Relaxed structures from a DFT study of Mn on Cd's site at the coherent twin boundary on (111) in CdTe (F-43m)

They can include metastable forms and reference structures, such as a clean host or a free molecule. Learned potentials proposed many of the starting structures, and made any amorphous part.

A guest at one site (Cd119MnTe120, net moment 5 μB), relaxed in r2SCAN:
240
Lattice="13.9106 -8.0313 0 0 16.0625 0 0 0 37.8799" pbc="T T T"
Cd 4.637 0.012 0.016
Cd 2.329 4.01 0.016
Cd 6.945 4.01 0.015
Te 6.954 -4.003 2.833
Te 11.604 -4.021 2.833
Te 0 0 2.829
Te 9.274 0 2.829
Te 11.581 4.011 2.833
Te 0.01 8.024 2.833
Te 4.637 8.031 2.829
Te 9.264 8.024 2.833
Te 2.32 12.059 2.833
Te 4.637 0.083 2.861
Te 2.391 3.974 2.861
Te 6.884 3.974 2.861
Cd 9.274 -5.354 3.772
Cd 2.332 -1.321 3.772
Cd 6.942 -1.32 3.771
Cd 11.594 -1.34 3.773
Cd 0.023 2.68 3.772
Mn 4.637 2.677 3.777
Cd 9.251 2.68 3.772
Cd 2.328 6.672 3.771
Cd 6.946 6.672 3.772
Cd 11.591 6.692 3.773
Cd 0 10.709 3.772
Cd 4.637 10.711 3.773
Te 4.637 2.677 6.526
Te 9.274 -5.354 6.612
Te 2.321 -1.337 6.612
Te 6.954 -1.337 6.612
Te 11.592 -1.338 6.612
Te 0.003 2.678 6.612
Te 9.271 2.678 6.612
Te 2.319 6.69 6.612
Te 6.955 6.69 6.612
Te 11.593 6.693 6.612
Te 0 10.708 6.613
Te 4.637 10.708 6.613
Cd 2.334 1.348 7.545
Cd 6.941 1.347 7.546
Cd 4.637 5.337 7.545
Cd 11.594 -6.692 7.562
Cd 4.637 -2.677 7.562
Cd 9.273 -2.676 7.562
Cd 11.591 1.339 7.562
Cd 0 5.355 7.563
Cd 9.274 5.354 7.563
Cd 2.319 9.368 7.562
Cd 6.956 9.368 7.562
Cd 0.001 13.387 7.562
Te 11.593 -6.692 10.407
Te 4.637 -2.678 10.407
Te 9.273 -2.677 10.407
Te 2.324 1.342 10.392
Te 6.95 1.342 10.393
Te 11.591 1.339 10.407
Te 4.637 5.348 10.393
Te 0 5.355 10.407
Te 9.275 5.355 10.407
Te 2.319 9.369 10.407
Te 6.955 9.369 10.407
Te 0.001 13.386 10.407
Cd 2.32 -1.333 11.348
Cd 6.954 -1.334 11.349
Cd 0.005 2.676 11.348
Cd 9.269 2.676 11.348
Cd 2.322 6.689 11.349
Cd 6.952 6.689 11.348
Cd 9.274 -5.354 11.354
Cd 11.591 -1.338 11.354
Cd 4.637 2.677 11.357
Cd 11.593 6.693 11.354
Cd 0 10.708 11.354
Cd 4.637 10.707 11.354
Te 9.274 -5.354 14.193
Te 2.319 -1.337 14.189
Te 6.956 -1.337 14.189
Te 11.593 -1.339 14.194
Te 0.002 2.676 14.189
Te 4.637 2.677 14.194
Te 9.272 2.676 14.189
Te 2.32 6.692 14.189
Te 6.954 6.692 14.189
Te 11.592 6.693 14.194
Te 0 10.708 14.193
Te 4.637 10.709 14.194
Cd 6.956 -4.014 15.138
Cd 11.594 -4.017 15.138
Cd 0 0 15.14
Cd 4.637 -0.001 15.14
Cd 9.274 0 15.14
Cd 2.318 4.016 15.14
Cd 6.956 4.016 15.14
Cd 11.591 4.014 15.138
Cd 0.002 8.03 15.138
Cd 4.637 8.031 15.14
Cd 9.272 8.03 15.138
Cd 2.318 12.049 15.138
Te 6.955 -4.015 17.979
Te 11.593 -4.016 17.979
Te 0 0 17.98
Te 4.637 0 17.98
Te 9.274 0 17.98
Te 2.319 4.016 17.98
Te 6.956 4.016 17.98
Te 11.592 4.015 17.979
Te 0.001 8.031 17.979
Te 4.637 8.031 17.98
Te 9.273 8.031 17.979
Te 2.319 12.048 17.979
Cd 11.592 -6.693 18.927
Cd 4.637 -2.677 18.928
Cd 9.274 -2.678 18.927
Cd 2.319 1.338 18.928
Cd 6.955 1.338 18.928
Cd 11.593 1.338 18.927
Cd 0 5.354 18.928
Cd 4.637 5.354 18.928
Cd 9.274 5.354 18.928
Cd 2.318 9.37 18.927
Cd 6.955 9.37 18.927
Cd 0 13.385 18.927
Te 11.592 -6.693 21.768
Te 4.637 -2.677 21.769
Te 9.274 -2.677 21.768
Te 2.319 1.339 21.768
Te 6.955 1.338 21.768
Te 11.592 1.338 21.768
Te 0 5.354 21.769
Te 4.637 5.354 21.768
Te 9.274 5.354 21.769
Te 2.318 9.37 21.768
Te 6.955 9.37 21.768
Te 0 13.385 21.768
Cd 9.274 -5.354 22.716
Cd 2.318 -1.339 22.716
Cd 6.956 -1.339 22.716
Cd 11.592 -1.338 22.715
Cd 0 2.677 22.716
Cd 4.637 2.677 22.716
Cd 9.274 2.677 22.716
Cd 2.319 6.693 22.716
Cd 6.955 6.693 22.716
Cd 11.592 6.693 22.715
Cd 0 10.708 22.716
Cd 4.637 10.708 22.715
Te 9.274 -5.354 25.556
Te 2.318 -1.338 25.556
Te 6.956 -1.338 25.556
Te 11.592 -1.339 25.556
Te 0 2.676 25.556
Te 4.637 2.677 25.556
Te 9.274 2.676 25.556
Te 2.319 6.693 25.556
Te 6.955 6.693 25.556
Te 11.592 6.693 25.556
Te 0 10.708 25.556
Te 4.637 10.708 25.556
Cd 6.955 -4.016 26.507
Cd 11.592 -4.016 26.507
Cd 0 0 26.51
Cd 4.637 0 26.508
Cd 9.274 0 26.51
Cd 2.318 4.016 26.508
Cd 6.955 4.016 26.508
Cd 11.592 4.016 26.507
Cd 0 8.031 26.507
Cd 4.637 8.032 26.51
Cd 9.274 8.031 26.507
Cd 2.319 12.047 26.507
Te 6.955 -4.015 29.353
Te 11.593 -4.016 29.353
Te -0.001 -0.001 29.356
Te 4.637 0 29.353
Te 9.275 -0.001 29.356
Te 2.318 4.016 29.353
Te 6.955 4.016 29.353
Te 11.592 4.015 29.353
Te 0.001 8.031 29.353
Te 4.637 8.033 29.356
Te 9.273 8.031 29.353
Te 2.319 12.047 29.353
Cd 9.274 -5.354 30.299
Cd 2.319 -1.338 30.302
Cd 6.955 -1.338 30.302
Cd 11.594 -1.34 30.304
Cd 0 2.677 30.302
Cd 4.637 2.677 30.301
Cd 9.274 2.677 30.302
Cd 2.319 6.693 30.302
Cd 6.955 6.693 30.302
Cd 11.59 6.692 30.304
Cd 0 10.708 30.299
Cd 4.637 10.711 30.304
Te 9.274 -5.354 33.138
Te 2.318 -1.338 33.142
Te 6.956 -1.338 33.142
Te 11.598 -1.342 33.144
Te 0 2.677 33.142
Te 4.637 2.677 33.14
Te 9.274 2.676 33.142
Te 2.319 6.693 33.142
Te 6.955 6.693 33.142
Te 11.587 6.69 33.144
Te 0 10.708 33.138
Te 4.637 10.715 33.144
Cd 4.637 -2.671 34.097
Cd 9.275 -2.677 34.086
Cd 2.319 1.339 34.089
Cd 6.955 1.339 34.089
Cd 11.593 1.337 34.086
Cd 0.005 5.351 34.097
Cd 4.637 5.354 34.089
Cd 9.269 5.351 34.097
Cd 13.909 5.354 34.086
Cd 2.319 9.371 34.086
Cd 6.955 9.371 34.086
Cd 11.591 9.368 34.086
Te 4.637 -2.664 36.939
Te 9.277 -2.678 36.926
Te 2.319 1.339 36.929
Te 6.955 1.339 36.929
Te 11.595 1.336 36.926
Te 0.011 5.348 36.939
Te 9.263 5.348 36.939
Te 4.637 5.354 36.929
Te 13.907 5.353 36.926
Te 2.319 9.373 36.926
Te 6.955 9.373 36.926
Te 11.59 9.368 36.926
Cd 6.956 -4.012 37.873
Cd 11.595 -4.017 37.873
Cd 0 0 37.87
Cd 9.275 -0.001 37.87
Cd 11.589 4.014 37.873
Cd 0.004 8.03 37.873
Cd 4.637 8.032 37.87
Cd 9.271 8.03 37.873
Cd 2.318 12.051 37.872

A guest at one site (Cd119MnTe120, net moment 5 μB), relaxed in r2SCAN:
240
Lattice="13.9106 -8.0313 0 0 16.0625 0 0 0 37.8799" pbc="T T T"
Te 0 0 2.739
Te 6.955 -4.015 2.828
Te 11.593 -4.019 2.827
Te 4.634 0.001 2.826
Te 9.274 0 2.826
Te 2.318 4.012 2.827
Te 6.956 4.016 2.828
Te 11.595 4.018 2.827
Te 0 8.03 2.828
Te 4.637 8.031 2.826
Te 9.277 8.033 2.826
Te 2.316 12.049 2.826
Cd 9.273 -5.354 3.773
Cd 2.303 -1.33 3.755
Cd 6.953 -1.337 3.771
Cd 11.592 -1.341 3.772
Cd 0 2.659 3.755
Cd 4.638 2.678 3.773
Cd 9.276 2.678 3.772
Cd 2.319 6.691 3.771
Cd 6.957 6.694 3.772
Cd 11.608 6.702 3.755
Cd 0 10.707 3.773
Cd 4.635 10.709 3.771
Te 9.273 -5.354 6.613
Te 2.312 -1.335 6.597
Te 6.954 -1.337 6.611
Te 11.592 -1.34 6.611
Te 0 2.67 6.597
Te 4.638 2.678 6.613
Te 9.276 2.678 6.611
Te 2.319 6.691 6.611
Te 6.957 6.694 6.611
Te 11.599 6.697 6.597
Te 0 10.708 6.613
Te 4.635 10.709 6.611
Cd 11.593 -6.693 7.56
Cd 4.631 -2.673 7.554
Cd 9.272 -2.676 7.563
Cd 2.318 1.338 7.56
Cd 6.957 1.34 7.563
Cd 11.593 1.337 7.563
Cd 0.001 5.347 7.554
Cd 4.639 5.355 7.563
Cd 9.281 5.358 7.554
Cd 2.318 9.368 7.563
Cd 6.954 9.372 7.563
Cd 0 13.386 7.56
Te 11.593 -6.693 10.405
Te 4.635 -2.676 10.401
Te 9.273 -2.677 10.408
Te 2.318 1.339 10.405
Te 6.956 1.339 10.408
Te 11.593 1.338 10.408
Te 0 5.352 10.401
Te 4.638 5.355 10.408
Te 9.276 5.356 10.401
Te 2.319 9.369 10.408
Te 6.955 9.371 10.408
Te 0 13.386 10.405
Cd 9.274 -5.354 11.354
Cd 2.318 -1.338 11.354
Cd 6.953 -1.339 11.353
Cd 11.594 -1.34 11.353
Cd 0 2.677 11.355
Cd 4.637 2.677 11.354
Cd 9.275 2.68 11.353
Cd 2.317 6.691 11.353
Cd 6.958 6.693 11.353
Cd 11.593 6.693 11.355
Cd 0 10.709 11.354
Cd 4.636 10.711 11.353
Te 9.274 -5.354 14.194
Te 2.319 -1.338 14.194
Te 6.955 -1.339 14.193
Te 11.593 -1.339 14.193
Te 0 2.677 14.194
Te 4.637 2.677 14.194
Te 9.274 2.678 14.194
Te 2.318 6.693 14.193
Te 6.956 6.693 14.194
Te 11.593 6.693 14.194
Te 0 10.709 14.194
Te 4.637 10.709 14.193
Cd 6.956 -4.016 15.142
Cd 11.592 -4.015 15.142
Cd 0 0 15.141
Cd 4.637 0 15.142
Cd 9.274 0 15.139
Cd 2.319 4.016 15.142
Cd 6.955 4.016 15.142
Cd 11.592 4.016 15.142
Cd 0 8.032 15.142
Cd 4.637 8.032 15.139
Cd 9.274 8.031 15.142
Cd 2.319 12.047 15.142
Te 6.956 -4.016 17.982
Te 11.592 -4.015 17.983
Te 0 0 17.982
Te 4.637 0 17.982
Te 9.274 0 17.981
Te 2.319 4.016 17.982
Te 6.955 4.016 17.982
Te 11.592 4.016 17.982
Te 0 8.032 17.982
Te 4.637 8.032 17.981
Te 9.274 8.031 17.982
Te 2.319 12.047 17.982
Cd 11.593 -6.693 18.93
Cd 4.637 -2.677 18.929
Cd 9.274 -2.676 18.93
Cd 2.319 1.339 18.93
Cd 6.956 1.338 18.93
Cd 11.592 1.338 18.93
Cd 0 5.355 18.93
Cd 4.637 5.355 18.93
Cd 9.274 5.354 18.93
Cd 2.319 9.37 18.93
Cd 6.955 9.37 18.93
Cd 0 13.386 18.93
Te 11.593 -6.693 21.77
Te 4.637 -2.677 21.77
Te 9.274 -2.677 21.771
Te 2.319 1.339 21.77
Te 6.956 1.338 21.77
Te 11.592 1.338 21.771
Te 0 5.354 21.77
Te 4.637 5.355 21.771
Te 9.274 5.354 21.77
Te 2.319 9.37 21.77
Te 6.955 9.369 21.771
Te 0 13.386 21.77
Cd 9.274 -5.354 22.717
Cd 2.319 -1.339 22.718
Cd 6.955 -1.339 22.718
Cd 11.593 -1.339 22.719
Cd 0 2.677 22.718
Cd 4.637 2.677 22.717
Cd 9.274 2.677 22.719
Cd 2.318 6.693 22.718
Cd 6.956 6.692 22.719
Cd 11.592 6.693 22.718
Cd 0 10.708 22.717
Cd 4.637 10.709 22.718
Te 9.274 -5.355 25.557
Te 2.319 -1.339 25.558
Te 6.955 -1.34 25.559
Te 11.593 -1.339 25.559
Te 0 2.677 25.558
Te 4.636 2.677 25.557
Te 9.273 2.678 25.559
Te 2.317 6.693 25.559
Te 6.956 6.691 25.559
Te 11.592 6.692 25.558
Te 0 10.709 25.557
Te 4.638 10.709 25.559
Cd 6.957 -4.017 26.512
Cd 11.592 -4.016 26.511
Cd 0 0 26.509
Cd 4.637 0 26.51
Cd 9.274 0 26.508
Cd 2.319 4.015 26.51
Cd 6.954 4.014 26.512
Cd 11.592 4.015 26.511
Cd 0 8.033 26.512
Cd 4.637 8.031 26.508
Cd 9.274 8.031 26.511
Cd 2.318 12.047 26.51
Te 6.961 -4.019 29.358
Te 11.593 -4.015 29.356
Te 0 0 29.355
Te 4.637 -0.001 29.356
Te 9.274 0 29.353
Te 2.318 4.016 29.356
Te 6.95 4.012 29.358
Te 11.592 4.016 29.356
Te 0 8.037 29.358
Te 4.637 8.031 29.353
Te 9.274 8.03 29.356
Te 2.319 12.047 29.356
Cd 9.279 -5.357 30.311
Cd 2.318 -1.339 30.304
Cd 6.956 -1.34 30.301
Cd 11.593 -1.337 30.301
Cd 0 2.676 30.304
Cd 4.632 2.674 30.311
Cd 9.272 2.677 30.301
Cd 2.318 6.694 30.301
Cd 6.954 6.691 30.301
Cd 11.593 6.693 30.303
Cd 0 10.714 30.311
Cd 4.639 10.708 30.3
Te 2.318 -1.339 33.143
Te 6.958 -1.341 33.14
Te 11.593 -1.335 33.14
Te 0 2.677 33.143
Te 9.27 2.676 33.14
Te 2.318 6.696 33.14
Te 6.953 6.69 33.14
Te 11.592 6.693 33.143
Te 4.64 10.707 33.14
Te 9.285 -5.361 33.153
Te 4.626 2.67 33.152
Te 0 10.721 33.152
Cd 11.602 -6.699 34.109
Cd 4.638 -2.678 34.085
Cd 9.277 -2.679 34.087
Cd 2.308 1.333 34.108
Cd 6.953 1.336 34.087
Cd 11.592 1.342 34.087
Cd 0 5.355 34.085
Cd 4.634 5.352 34.087
Cd 9.273 5.353 34.085
Cd 2.319 9.373 34.087
Cd 6.958 9.368 34.087
Cd 0 13.397 34.108
Te 4.637 -2.677 36.924
Te 9.283 -2.684 36.927
Te 6.944 1.333 36.927
Te 11.594 1.351 36.927
Te 4.627 5.346 36.927
Te 0 5.354 36.924
Te 9.274 5.354 36.924
Te 2.317 9.382 36.927
Te 6.967 9.365 36.927
Te 11.664 -6.734 36.955
Te 2.247 1.297 36.954
Te 0 13.468 36.954
Cd 6.957 -4.017 37.868
Cd 11.601 -4.036 37.866
Mn 0 0 37.869
Cd 4.614 0.003 37.866
Cd 9.274 0 37.866
Cd 2.31 3.994 37.867
Cd 6.953 4.014 37.868
Cd 11.606 4.034 37.867
Cd 0 8.033 37.868
Cd 4.637 8.031 37.866
Cd 9.296 8.034 37.866
Cd 2.304 12.065 37.865
